Relaxed structures from a DFT study of rutile TiO2; (101) film strained 50% of the way to the lattice of SnO2

They can include metastable forms, forms that only their symmetry keeps from distorting, and reference structures, such as a clean host or a free molecule. Many lattices were held, and may come from another functional. Learned potentials proposed many of the starting structures, and made any amorphous part.

A crystal, started in the rutile structure (TiO2), relaxed in PBEsol while clamped as a (101) film:
{"group": "Pc", "cell": {"a": 2.933, "b": 4.681, "c": 5.417, "beta": 120.64}, "sites": [["O", "2a", 0.2941, 0.4454, 0.3023], ["O", "2a", 0.6785, 0.057, 0.6934], ["Ti", "2a", 0.0335, 0.2528, 0.513]]}

A crystal, started in the rutile structure (16 O and 8 Ti atoms), relaxed in PBEsol while clamped as a (101) film:
24
Lattice="4.6755 4.6811 -0.1475 4.6755 -4.681 -0.1475 -4.6644 -0.0002 -5.7079" pbc="T T T"
O 3.786 0.91 -4.566
Ti 2.426 -2.451 -4.496
Ti 2.289 2.471 -4.497
O 0.921 -0.895 -4.439
O -0.888 0.92 -4.41
O 0.93 3.79 -4.444
O 3.262 -1.424 -3.053
Ti 4.662 0.145 -3.103
O 3.266 3.259 -3.053
O 1.446 -3.237 -3.021
Ti 0.046 -0.119 -2.964
O 1.441 1.451 -3.026
O 5.596 -0.894 -1.661
O 3.776 -3.76 -1.626
Ti 2.483 -2.298 -1.581
O 3.783 0.92 -1.629
Ti 2.222 2.319 -1.568
O 0.919 -0.896 -1.505
Ti 9.242 -0.058 -0.33
Ti 4.808 0.076 -0.189
O 6.115 1.441 -0.235
O 3.25 -1.424 -0.114
O 1.442 1.451 -0.094
O 3.256 3.254 -0.122

A crystal, started in the rutile structure (16 O and 8 Ti atoms), relaxed in r2SCAN+rVV10 while clamped as a (101) film:
24
Lattice="4.6571 4.6655 -0.1357 4.6571 -4.6654 -0.1357 -4.6402 -0.0001 -5.7444" pbc="T T T"
O 3.771 0.911 -4.571
Ti 2.405 -2.424 -4.51
O 0.927 -0.894 -4.456
Ti 2.3 2.445 -4.511
O 0.932 3.775 -4.461
O -0.883 0.917 -4.43
O 3.255 -1.418 -3.056
Ti 4.646 0.117 -3.104
O 3.257 3.249 -3.058
O 1.441 -3.228 -3.029
Ti 0.049 -0.093 -2.976
O 1.435 1.443 -3.031
O 5.579 -0.892 -1.653
O 3.761 -3.748 -1.622
Ti 2.449 -2.291 -1.579
O 3.766 0.918 -1.627
Ti 2.239 2.313 -1.57
O 0.92 -0.896 -1.514
Ti 9.224 -0.042 -0.305
Ti 4.77 0.062 -0.175
O 6.089 1.436 -0.219
O 3.242 -1.416 -0.111
O 1.432 1.442 -0.091
O 3.246 3.246 -0.115

A crystal, started in the rutile structure (16 O and 8 Ti atoms), relaxed in LDA while clamped as a (101) film:
24
Lattice="4.6248 4.638 -0.1494 4.6248 -4.638 -0.1494 -4.5985 0 -5.6627" pbc="T T T"
Ti 2.386 -2.386 -4.466
O 3.748 0.91 -4.536
Ti 2.301 2.407 -4.467
O 0.932 -0.893 -4.405
O -0.871 0.911 -4.378
O 0.935 3.753 -4.406
Ti 4.625 0.098 -3.086
O 1.432 -3.207 -2.999
O 3.239 -1.405 -3.031
O 1.429 1.43 -3.008
O 3.243 3.229 -3.025
Ti 0.047 -0.074 -2.943
O 5.543 -0.889 -1.652
O 3.737 -3.724 -1.624
Ti 2.416 -2.285 -1.567
O 3.737 0.912 -1.621
Ti 2.244 2.307 -1.559
O 0.922 -0.89 -1.492
Ti 9.184 -0.033 -0.333
Ti 4.713 0.052 -0.187
O 6.045 1.428 -0.244
O 3.226 -1.405 -0.114
O 1.416 1.431 -0.096
O 3.225 3.226 -0.123
